Relaxed structures from a DFT study of an O vacancy near the interface of amorphous Al2O3 on amorphous In3GaZn2O8

They can include metastable forms and reference structures, such as a clean host or a free molecule. Learned potentials proposed many of the starting structures, and made any amorphous part.

A reaction's end (Al52Ga10H2In30O157Zn20), relaxed in r2SCAN:
271
Lattice="11 0 0 0 11 0 0 0 26.1985" pbc="T T T"
O 7.573 9.479 0.18
O 0.362 10.049 0.22
In 8.383 3.443 0.361
In 2.617 3.769 0.659
Zn 3.571 0.333 0.771
Zn 6.982 0.2 0.866
O 9.352 5.117 0.995
In 3.901 7.615 1.015
In 9.43 9.119 1.045
O 1.496 7.698 1.128
O 5.97 2.965 1.208
Ga 5.778 4.852 1.201
O 3.971 5.206 1.425
In 0.197 6.057 1.384
Zn 0.108 2.429 1.628
O 9.236 2.192 1.74
O 3.281 9.737 1.828
O 3.282 2.034 1.908
Zn 1.365 9.581 1.982
H 6.763 8.193 2.238
O 1.097 3.993 2.272
O 9.54 7.476 2.356
H 7.441 8.217 2.543
O 5.903 10.989 2.482
O 0.876 0.798 2.579
O 6.611 5.654 2.645
O 8.847 10.488 2.569
Zn 8.539 5.721 2.664
In 5.263 1.958 2.899
O 4.129 7.249 3.228
Zn 4.105 5.185 3.439
Ga 10.33 0.108 3.469
Ga 2.328 1.565 3.478
Zn 8.867 2.726 3.541
O 0.626 6.536 3.61
O 0.232 9.44 3.625
In 4.324 9.512 3.621
O 7.164 1.946 3.942
O 9.46 4.505 4.007
Ga 10.212 7.731 4.1
O 3.692 0.518 4.249
O 4.76 3.538 4.165
Zn 2.391 7.146 4.228
In 7.289 10.691 4.221
In 0.665 4.462 4.311
O 10.032 1.488 4.606
In 6.337 6.912 4.574
O 6.072 9.007 4.568
O 2.666 5.307 4.834
O 1.771 2.599 4.896
O 8.514 7.157 4.944
O 2.929 8.77 5.185
Zn 1.143 9.487 5.383
In 6.33 2.921 5.616
O 8.858 10.168 5.606
O 6.846 5.04 5.667
O 10.827 8.091 5.89
O 6.399 0.579 6.043
In 8.961 5.014 6.043
Zn 4.357 0.564 6.077
In 3.119 3.941 6.246
O 0.122 4.864 6.304
O 5.069 6.873 6.282
In 9.153 1.067 6.48
Zn 1.173 1.6 6.517
O 4.526 2.446 6.617
O 8.146 2.999 6.744
In 8.855 8.403 6.825
O 1.183 10.668 6.858
Zn 0.397 6.586 7.061
In 3.892 8.297 7.102
Zn 5.853 5.48 7.333
O 10.617 1.999 7.519
O 9.347 6.436 7.635
O 4.303 10.332 7.601
O 2.122 2.834 7.746
O 1.788 7.785 7.855
O 7.152 8.735 7.985
In 6.443 10.765 8.019
O 4.154 4.728 8.114
Ga 0.93 9.489 8.22
O 8.367 0.57 8.392
In 4.001 2.557 8.714
In 7.783 2.78 8.848
O 10.175 9.167 8.793
O 5.949 1.722 8.926
O 6.826 4.828 8.917
In 0.381 3.031 9.105
Zn 8.639 5.605 9.243
O 4.359 8.061 9.234
O 9.444 3.86 9.702
Zn 2.3 7.511 9.8
O 1.812 9.668 9.841
In 6.561 8.168 9.917
In 3.952 10.125 9.873
O 3.255 1.091 10.008
In 4.827 5.204 10.074
In 9.278 0.073 10.175
O 6.077 10.213 10.193
Ga 10.166 8.056 10.335
O 10.853 1.359 10.392
O 1.843 3.746 10.391
O 8.511 7.203 10.405
O 0.543 6.909 10.6
Zn 1.492 0.446 10.669
O 4.638 3.251 10.738
Zn 5.966 1.643 10.93
O 7.959 1.667 10.877
O 3.21 6.322 11.06
O 6.021 6.504 11.158
O 9.862 9.515 11.52
Ga 3 2.753 11.571
In 9.242 2.948 11.846
In 1.434 5.32 11.84
O 3.73 9.544 12.011
Zn 7.885 6.381 12.137
O 2.101 1.295 12.327
In 4.488 7.49 12.301
O 10.847 4.013 12.415
O 7.951 4.524 12.587
O 5.308 1.235 12.688
O 6.249 8.58 12.675
O 2.898 4.089 12.848
Zn 5.523 10.353 12.789
O 10.007 1.393 13.292
Ga 9.919 8.963 13.298
O 8.702 7.562 13.491
Ga 0.824 1.437 13.598
In 2.456 9.478 13.649
O 0.623 8.385 13.731
O 0.909 5.668 14.017
O 3.398 7.54 14.009
Al 10.954 4.228 14.141
Ga 5.887 2.057 14.201
O 5.679 3.903 14.239
Al 7.53 4.216 14.275
Zn 3.845 4.493 14.363
O 7.697 2.414 14.468
In 7.132 8.507 14.578
O 1.306 10.955 14.584
O 0.921 2.883 14.727
O 6.35 10.457 14.67
O 9.402 9.917 14.821
Al 0.745 7.094 14.946
O 9.437 4.501 15.011
In 9.134 1.071 15.206
O 7.275 5.705 15.349
O 3.053 9.392 15.731
O 5.238 1.573 15.924
O 4.04 5.769 15.899
Al 8.967 5.964 15.95
O 10.201 7.254 15.859
Al 3.631 7.639 15.853
O 5.612 7.683 15.939
O 1.911 6.888 16.223
Al 6.14 0.066 16.287
O 2.997 3.525 16.274
Al 9.756 8.959 16.314
Al 1.805 10.531 16.277
Al 5.763 5.852 16.384
Al 1.212 2.642 16.482
O 8.069 8.465 16.625
O 10.377 2.059 16.684
Al 2.362 5.191 16.684
O 7.823 0.395 16.794
O 2.046 1.152 16.886
Al 4.531 2.874 16.946
O 0.271 9.728 16.95
O 0.634 4.308 17.042
O 5.73 4.181 17.216
Al 9.772 3.574 17.407
O 5.484 9.855 17.392
O 8.882 5.158 17.53
Al 6.522 8.279 17.485
O 8.031 2.887 17.838
O 3.838 7.761 17.858
O 6.607 6.409 17.965
Al 7.253 4.46 18.12
O 2.567 10.276 18.229
Al 7.91 1.229 18.347
Al 4.064 9.419 18.331
O 2.535 5.302 18.436
O 4.199 2.049 18.45
Al 2.539 1.154 18.715
Al 0.814 9.633 18.691
O 1.415 2.573 18.836
Al 2.685 6.964 18.932
Al 1.105 4.374 19.093
O 6.458 0.628 19.171
O 10.185 3.498 19.199
O 1.312 8.011 19.169
O 6.796 8.557 19.242
O 10.131 9.101 19.285
O 9.31 0.896 19.384
O 0.036 5.758 19.472
O 0.751 0.2 19.609
Al 10.874 1.857 19.57
Al 7.197 6.826 19.687
O 7.482 4.76 19.881
Al 10.647 7.449 19.918
Al 5.062 1.583 19.965
Al 9.419 5.049 19.963
O 8.908 6.822 20.026
O 4.497 9.396 20.125
Al 6.362 10.018 20.286
Al 9.47 10.365 20.28
O 3.339 0.92 20.401
O 3.418 6.774 20.52
O 1.857 4.311 20.902
O 5.92 6.421 20.882
O 5.873 2.885 20.984
O 7.955 10.212 21.078
Al 4.793 7.797 21.238
O 0.415 1.915 21.307
O 5.555 0.403 21.384
Al 6.119 4.683 21.357
Al 0.914 0.194 21.526
Al 3.773 10.525 21.469
O 9.795 4.663 21.649
O 0.113 7.454 21.639
O 2.07 9.837 21.578
Al 2.924 5.522 21.655
O 10.374 10.39 21.78
O 6.124 8.818 21.925
Al 1.369 3.109 22.097
Al 6.49 1.714 22.284
O 4.359 4.646 22.283
Al 1.676 8.164 22.41
Al 0.062 5.78 22.545
O 3.619 8.201 22.563
O 8.146 2.304 22.689
Al 7.508 9.552 22.658
O 1.845 6.313 22.806
O 7.136 4.869 22.908
O 2.766 2.441 23.023
Al 8.793 4.105 23.003
O 0.617 4.063 23.327
O 3.968 10.917 23.285
O 1.016 0.453 23.44
Al 4.147 3.413 23.547
O 8.886 8.822 23.511
Al 10.359 9.906 23.453
O 7.047 0.099 23.552
O 5.572 2.353 23.7
O 9.755 5.881 23.794
Al 2.649 0.875 23.884
O 0.703 8.803 23.868
Al 8.482 1.402 24.218
Al 4.134 7.915 24.198
Al 5.411 10.805 24.32
Al 6.517 5.707 24.375
O 4.976 6.423 24.362
Al 9.174 7.333 24.522
O 9.804 0.258 24.559
O 9.345 3.348 24.592
O 5.454 9.084 24.668
Al 0.082 3.817 24.964
O 7.498 7.043 25.061
Al 0.516 0.578 25.341
O 4.041 3.356 25.331
O 2.825 8.2 25.288
O 2.337 0.63 25.556
Al 5.693 2.483 25.613
Al 1.065 8.41 25.633
O 7.472 1.734 25.658
O 6.602 4.497 25.68
O 5.183 0.691 25.84
O 10.291 7.74 25.821
O 0.402 2.292 25.859
O 1.063 4.913 25.944
Al 6.424 8.241 25.892

A reaction's end (Al52Ga10H2In30O157Zn20), relaxed in r2SCAN:
271
Lattice="11 0 0 0 11 0 0 0 26.1985" pbc="T T T"
O 7.881 9.817 0.044
O 0.378 10.074 0.197
In 8.242 3.549 0.3
H 5.106 6.586 0.391
Zn 3.646 0.262 0.739
In 2.474 3.583 0.672
O 9.28 5.1 1.043
Zn 7.571 0.488 1.127
Ga 5.572 5.076 1.059
In 3.466 7.351 1.087
In 9.503 9.102 1.092
O 5.914 3.151 1.158
O 1.349 7.716 1.158
H 6.122 8.278 1.258
In 0.106 6.013 1.407
O 8.986 2.091 1.632
O 3.694 5.046 1.555
Zn 10.913 2.235 1.665
O 3.285 9.635 1.732
O 3.272 1.932 1.925
Zn 1.357 9.744 1.976
O 0.938 3.769 2.296
O 6.015 0.103 2.377
O 9.456 7.451 2.377
O 8.88 10.496 2.599
O 0.817 0.688 2.657
O 6.472 5.679 2.658
Zn 8.405 5.713 2.656
In 5.301 2.025 2.797
O 3.984 7.215 3.134
Ga 2.322 1.475 3.484
Zn 8.837 2.719 3.483
Zn 4.071 5.09 3.467
In 4.312 9.407 3.529
O 0.584 6.427 3.577
O 0.241 9.34 3.633
Ga 10.279 10.969 3.719
O 7.153 1.961 3.95
O 9.392 4.489 3.978
Ga 10.205 7.651 4.095
O 3.644 0.357 4.237
O 4.71 3.451 4.224
Zn 2.33 7.062 4.249
In 7.25 10.682 4.165
In 0.621 4.342 4.302
O 6.134 8.921 4.312
In 6.384 6.858 4.537
O 10.03 1.552 4.591
O 2.625 5.238 4.848
O 1.793 2.507 4.917
O 8.528 7.123 4.982
O 2.958 8.664 5.174
Zn 1.196 9.4 5.377
O 8.982 10.196 5.464
In 6.314 2.868 5.63
O 6.84 4.983 5.648
O 10.855 8.021 5.88
Zn 4.355 0.468 6.031
O 6.423 0.484 6.014
In 8.944 4.987 6.034
In 3.147 3.832 6.2
O 5.121 6.869 6.237
O 0.085 4.796 6.279
In 9.143 1.085 6.465
Zn 1.197 1.535 6.552
O 4.533 2.328 6.636
O 8.127 2.973 6.767
In 8.912 8.394 6.806
O 1.213 10.601 6.837
Zn 0.398 6.509 7.064
In 3.893 8.23 7.091
Zn 5.862 5.454 7.305
O 10.632 1.928 7.542
O 9.368 6.405 7.636
O 4.322 10.266 7.582
O 2.127 2.806 7.753
O 1.792 7.726 7.851
O 7.191 8.719 7.918
In 6.445 10.742 8.019
O 4.181 4.682 8.076
Ga 0.949 9.442 8.213
O 8.374 0.535 8.37
In 4.005 2.521 8.719
O 10.189 9.138 8.769
O 5.962 1.696 8.941
In 7.783 2.769 8.866
O 6.835 4.828 8.91
In 0.391 3.003 9.111
Zn 8.662 5.581 9.242
O 4.391 7.99 9.199
O 9.457 3.836 9.708
Zn 2.288 7.481 9.799
In 6.579 8.113 9.841
O 1.832 9.623 9.832
In 3.975 10.068 9.855
O 3.288 1.03 9.987
In 4.823 5.204 10.045
In 9.296 0.071 10.157
O 6.1 10.146 10.157
Ga 10.164 8.046 10.329
O 10.888 1.325 10.393
O 1.848 3.748 10.394
O 8.514 7.188 10.391
O 0.531 6.89 10.598
Zn 1.536 0.426 10.665
O 4.632 3.248 10.73
Zn 5.966 1.643 10.938
O 7.973 1.659 10.873
O 3.213 6.316 11.055
O 6.022 6.5 11.145
O 9.867 9.51 11.504
Ga 3.003 2.787 11.591
In 1.429 5.325 11.847
In 9.236 2.947 11.87
O 3.745 9.535 11.998
Zn 7.876 6.402 12.142
O 2.122 1.316 12.319
In 4.5 7.479 12.303
O 10.857 3.999 12.423
O 7.955 4.539 12.586
O 5.327 1.228 12.693
O 6.246 8.567 12.712
Zn 5.529 10.344 12.807
O 2.91 4.118 12.862
O 10.025 1.399 13.298
Ga 9.929 8.977 13.293
O 8.713 7.577 13.489
Ga 0.845 1.456 13.598
In 2.473 9.483 13.645
O 0.635 8.402 13.723
O 0.9 5.688 14.005
O 3.407 7.546 14.01
Al 10.96 4.239 14.15
Ga 5.903 2.06 14.205
O 5.686 3.906 14.239
Al 7.533 4.233 14.277
Zn 3.854 4.506 14.388
O 7.714 2.428 14.454
In 7.148 8.524 14.594
O 1.335 10.974 14.575
O 0.935 2.898 14.736
O 6.366 10.481 14.681
O 9.416 9.934 14.818
Al 0.756 7.112 14.941
O 9.44 4.518 15.009
In 9.152 1.091 15.215
O 7.279 5.729 15.345
O 3.073 9.411 15.723
O 5.253 1.597 15.932
O 4.055 5.795 15.914
Al 8.975 5.988 15.942
O 10.212 7.275 15.853
Al 3.645 7.661 15.859
O 5.623 7.711 15.952
O 1.923 6.911 16.218
Al 6.154 0.09 16.299
O 3.011 3.555 16.285
Al 9.775 8.98 16.313
Al 1.83 10.553 16.274
Al 5.776 5.884 16.398
Al 1.225 2.672 16.498
O 8.086 8.492 16.631
O 10.387 2.094 16.693
Al 2.373 5.222 16.704
O 7.838 0.425 16.8
O 2.052 1.174 16.889
O 0.291 9.752 16.942
Al 4.546 2.9 16.956
O 0.646 4.346 17.037
O 5.744 4.211 17.226
Al 9.781 3.611 17.411
O 5.498 9.88 17.403
O 8.889 5.192 17.524
Al 6.539 8.309 17.497
O 8.042 2.921 17.845
O 3.852 7.787 17.875
O 6.621 6.445 17.972
Al 7.267 4.495 18.13
O 2.591 10.297 18.226
Al 7.921 1.264 18.352
Al 4.087 9.442 18.354
O 4.202 2.072 18.453
O 2.544 5.342 18.459
Al 2.538 1.176 18.723
Al 0.833 9.667 18.686
O 1.429 2.619 18.826
Al 2.701 7.004 18.96
Al 1.106 4.415 19.107
O 6.466 0.662 19.169
O 10.197 3.54 19.203
O 1.321 8.044 19.167
O 6.817 8.598 19.253
O 10.148 9.143 19.281
O 9.327 0.933 19.383
O 0.035 5.801 19.465
O 0.786 0.254 19.58
Al 10.887 1.899 19.564
Al 7.207 6.864 19.7
O 7.499 4.809 19.885
Al 10.659 7.491 19.923
Al 5.067 1.618 19.968
Al 9.428 5.091 19.981
O 8.919 6.868 20.049
O 4.526 9.427 20.149
Al 6.372 10.064 20.287
Al 9.479 10.402 20.276
O 3.346 0.947 20.412
O 3.402 6.848 20.57
O 1.829 4.362 20.921
O 5.914 6.468 20.874
O 5.885 2.932 20.959
O 7.966 10.25 21.074
O 0.43 1.954 21.3
Al 4.805 7.833 21.31
O 5.569 0.449 21.389
Al 6.111 4.731 21.363
Al 0.951 0.24 21.501
Al 3.787 10.55 21.488
O 0.137 7.491 21.64
O 2.078 9.867 21.551
O 9.822 4.686 21.659
Al 2.916 5.56 21.667
O 10.406 10.442 21.757
O 6.138 8.855 21.991
Al 1.359 3.15 22.118
O 4.346 4.661 22.236
Al 6.47 1.786 22.283
Al 1.701 8.203 22.404
Al 0.073 5.82 22.559
O 3.619 8.31 22.616
O 8.134 2.344 22.695
Al 7.541 9.608 22.657
O 1.856 6.354 22.832
O 7.161 4.948 22.88
O 2.764 2.477 23.026
Al 8.787 4.144 23.001
O 3.991 10.939 23.299
O 1.053 0.474 23.432
O 0.627 4.1 23.367
Al 10.41 9.981 23.435
Al 4.124 3.486 23.549
O 8.941 8.893 23.479
O 7.048 0.126 23.57
O 5.553 2.445 23.677
O 9.746 5.948 23.779
Al 2.686 0.917 23.902
O 0.745 8.85 23.875
O 5.003 6.491 24.119
Al 8.441 1.411 24.215
Al 4.18 7.976 24.239
Al 6.55 5.848 24.332
Al 5.423 10.847 24.369
O 9.833 0.343 24.522
Al 9.186 7.411 24.492
O 9.336 3.421 24.602
O 5.429 9.148 24.876
Al 0.051 3.846 24.991
O 7.507 7.209 25.064
Al 0.527 0.615 25.319
O 3.982 3.444 25.328
O 2.837 8.091 25.366
O 2.332 0.678 25.574
O 7.417 1.823 25.612
Al 5.635 2.541 25.594
O 6.571 4.614 25.599
Al 1.034 8.422 25.629
O 5.083 0.817 25.776
O 10.295 7.747 25.81
O 0.399 2.316 25.907
O 1.012 4.924 26.007
Al 6.691 8.559 25.995

A reaction's end (Al52Ga10H2In30O157Zn20), relaxed in r2SCAN:
271
Lattice="11 0 0 0 11 0 0 0 26.1985" pbc="T T T"
O 7.525 9.477 0.175
O 0.291 10.068 0.203
In 8.089 3.469 0.528
In 2.64 3.844 0.67
Zn 6.915 0.241 0.817
Zn 3.539 0.367 0.765
Ga 5.792 5.948 0.937
O 6.045 2.825 1.113
O 9.217 5.096 1.091
In 3.365 7.539 1.13
In 9.36 9.099 1.078
O 1.25 7.757 1.163
O 3.958 5.368 1.356
In 0.055 6.021 1.423
Zn 0.061 2.468 1.593
O 9.206 2.205 1.734
O 3.227 9.717 1.757
O 3.284 2.058 1.903
Zn 1.291 9.763 1.96
O 1.081 4.003 2.257
H 7.066 8.017 2.329
O 9.487 7.465 2.397
H 6.892 8.729 2.437
O 5.862 10.981 2.492
O 0.86 0.814 2.561
O 8.832 10.487 2.595
In 5.322 2.025 2.828
Zn 8.442 5.717 2.769
O 6.484 5.822 2.76
O 4.007 7.364 3.126
Zn 4.313 5.199 3.354
Ga 10.309 0.119 3.488
Ga 2.33 1.584 3.467
Zn 8.898 2.725 3.552
O 0.62 6.542 3.628
O 0.231 9.465 3.643
In 4.303 9.531 3.583
O 7.19 1.941 3.944
O 9.46 4.51 4.044
Ga 10.226 7.753 4.119
O 4.802 3.526 4.16
In 7.272 10.71 4.238
O 3.603 0.467 4.268
In 0.697 4.476 4.301
Zn 2.394 7.127 4.295
O 10.059 1.5 4.626
O 6.037 9.035 4.593
O 2.762 5.287 4.736
In 6.428 6.977 4.688
O 1.779 2.618 4.884
O 8.559 7.181 5.006
O 2.945 8.754 5.213
Zn 1.178 9.513 5.383
In 6.345 2.915 5.616
O 8.851 10.179 5.624
O 6.888 5.043 5.702
O 10.861 8.116 5.91
O 6.386 0.59 6.049
Zn 4.347 0.566 6.062
In 9.005 4.989 6.09
In 3.141 3.96 6.215
O 0.184 4.881 6.298
O 5.074 6.867 6.299
In 9.175 1.065 6.499
Zn 1.188 1.623 6.513
O 4.528 2.451 6.606
O 8.156 2.987 6.758
In 8.908 8.424 6.876
O 1.179 10.689 6.868
Zn 0.427 6.6 7.072
In 3.912 8.308 7.117
Zn 5.868 5.463 7.346
O 10.628 2.04 7.507
O 4.309 10.344 7.609
O 2.135 2.864 7.732
O 9.393 6.426 7.663
O 1.812 7.792 7.872
O 7.167 8.735 7.993
In 6.45 10.769 8.019
O 4.168 4.733 8.113
Ga 0.947 9.495 8.221
O 8.38 0.566 8.407
In 4.005 2.562 8.701
O 10.191 9.155 8.79
O 5.954 1.725 8.925
In 7.788 2.78 8.862
O 6.841 4.825 8.935
In 0.393 3.036 9.109
O 4.377 8.069 9.248
Zn 8.652 5.604 9.262
O 9.453 3.857 9.718
Zn 2.307 7.514 9.814
O 1.818 9.671 9.848
In 6.568 8.177 9.931
In 3.958 10.135 9.876
O 3.251 1.101 10.004
In 4.832 5.203 10.078
In 9.269 0.08 10.203
O 6.086 10.226 10.196
Ga 10.175 8.053 10.34
O 10.854 1.358 10.387
O 1.842 3.751 10.399
O 8.518 7.206 10.415
O 0.551 6.911 10.618
Zn 1.491 0.446 10.672
O 4.639 3.251 10.735
Zn 5.962 1.645 10.931
O 7.957 1.674 10.891
O 3.215 6.317 11.064
O 6.029 6.5 11.164
O 9.864 9.513 11.524
Ga 3.002 2.75 11.567
In 9.247 2.95 11.858
In 1.436 5.317 11.857
O 3.733 9.54 12.009
Zn 7.885 6.374 12.143
O 2.101 1.295 12.327
In 4.495 7.487 12.3
O 10.849 4.011 12.44
O 7.96 4.522 12.608
O 5.302 1.234 12.69
O 6.255 8.585 12.665
Zn 5.517 10.353 12.79
O 2.899 4.081 12.85
O 10.01 1.386 13.294
Ga 9.916 8.955 13.302
O 8.698 7.555 13.498
Ga 0.829 1.433 13.604
In 2.451 9.462 13.639
O 0.617 8.369 13.73
O 0.913 5.656 14.038
O 3.396 7.525 14
Ga 5.882 2.045 14.21
O 5.674 3.891 14.245
Al 10.957 4.217 14.17
Al 7.52 4.202 14.287
Zn 3.839 4.479 14.37
O 7.693 2.402 14.471
In 7.126 8.506 14.577
O 1.303 10.938 14.572
O 0.923 2.867 14.745
O 6.335 10.45 14.672
O 9.389 9.908 14.821
Al 0.739 7.088 14.955
O 9.442 4.478 15.058
In 9.136 1.064 15.21
O 7.271 5.689 15.357
O 3.059 9.382 15.715
Al 3.629 7.63 15.846
O 5.231 1.564 15.932
O 4.03 5.76 15.896
O 10.196 7.246 15.864
O 5.607 7.671 15.932
Al 8.956 5.965 15.965
O 1.91 6.892 16.228
Al 6.13 0.055 16.292
O 2.99 3.519 16.287
Al 9.747 8.951 16.314
Al 1.811 10.517 16.263
Al 5.75 5.84 16.384
Al 1.215 2.635 16.509
O 8.063 8.446 16.625
O 10.376 2.048 16.695
Al 2.353 5.189 16.684
O 7.817 0.382 16.788
O 2.052 1.134 16.873
O 0.272 9.716 16.928
Al 4.518 2.86 16.959
O 0.622 4.318 17.024
O 5.712 4.172 17.22
Al 9.759 3.582 17.371
O 5.48 9.838 17.392
O 8.868 5.166 17.548
Al 6.514 8.262 17.485
O 8.019 2.885 17.809
O 3.838 7.742 17.857
O 6.589 6.399 17.965
Al 7.238 4.452 18.115
O 2.571 10.252 18.212
Al 7.894 1.231 18.334
Al 4.064 9.397 18.332
O 2.521 5.298 18.44
O 4.183 2.034 18.462
Al 2.517 1.133 18.706
Al 0.81 9.62 18.664
O 1.405 2.58 18.784
Al 2.676 6.96 18.933
Al 1.077 4.375 19.076
O 6.443 0.624 19.156
O 10.174 3.498 19.172
O 1.296 8.001 19.153
O 6.78 8.543 19.244
O 10.118 9.098 19.256
O 9.303 0.89 19.357
O 0.011 5.76 19.448
O 0.768 0.213 19.541
Al 10.859 1.858 19.525
Al 7.17 6.811 19.695
O 7.461 4.743 19.875
Al 9.399 5.043 19.94
Al 10.627 7.446 19.901
Al 5.049 1.573 19.977
O 8.885 6.817 20.029
O 4.486 9.37 20.129
Al 9.44 10.359 20.248
Al 6.338 10.012 20.269
O 3.292 0.911 20.407
O 3.388 6.783 20.534
O 1.807 4.313 20.901
O 5.891 6.393 20.883
O 5.872 2.841 21.008
O 7.929 10.219 21.052
O 0.415 1.909 21.261
Al 6.096 4.639 21.344
Al 4.778 7.778 21.273
Al 0.94 0.191 21.44
O 5.512 0.374 21.36
O 2.06 9.804 21.536
Al 3.76 10.512 21.456
O 9.787 4.644 21.625
Al 2.901 5.505 21.642
O 0.109 7.435 21.618
O 10.39 10.408 21.708
O 6.115 8.784 21.957
Al 1.338 3.096 22.094
Al 6.475 1.639 22.349
O 4.325 4.613 22.251
Al 1.656 8.149 22.385
Al 0.062 5.754 22.515
O 3.59 8.183 22.606
Al 7.506 9.568 22.635
O 8.139 2.284 22.699
O 1.832 6.296 22.807
O 7.119 4.84 22.882
O 2.737 2.42 23.011
Al 8.78 4.112 22.984
O 0.588 4.042 23.337
O 3.925 10.873 23.277
O 0.99 0.416 23.394
O 8.944 8.914 23.441
Al 10.412 10.015 23.405
O 6.9 0.023 23.518
Al 4.113 3.406 23.544
O 5.546 2.378 23.711
O 9.763 5.892 23.756
Al 2.616 0.851 23.863
O 0.693 8.809 23.856
Al 4.045 7.808 24.239
Al 8.62 1.614 24.288
Al 6.504 5.71 24.312
O 4.915 6.337 24.326
Al 5.342 10.681 24.331
Al 9.188 7.395 24.382
O 9.816 0.333 24.541
O 9.301 3.38 24.612
O 7.48 7.14 24.769
O 5.272 8.995 24.861
Al 0.035 3.851 24.983
O 3.983 3.323 25.328
Al 0.489 0.602 25.354
O 2.721 8.021 25.362
O 2.297 0.585 25.533
O 7.453 1.723 25.598
Al 5.615 2.408 25.609
Al 0.923 8.411 25.624
O 5.13 0.631 25.811
O 0.408 2.319 25.842
O 6.593 4.74 25.786
O 10.181 7.762 25.787
Al 6.497 8.173 25.836
O 0.999 4.961 25.974
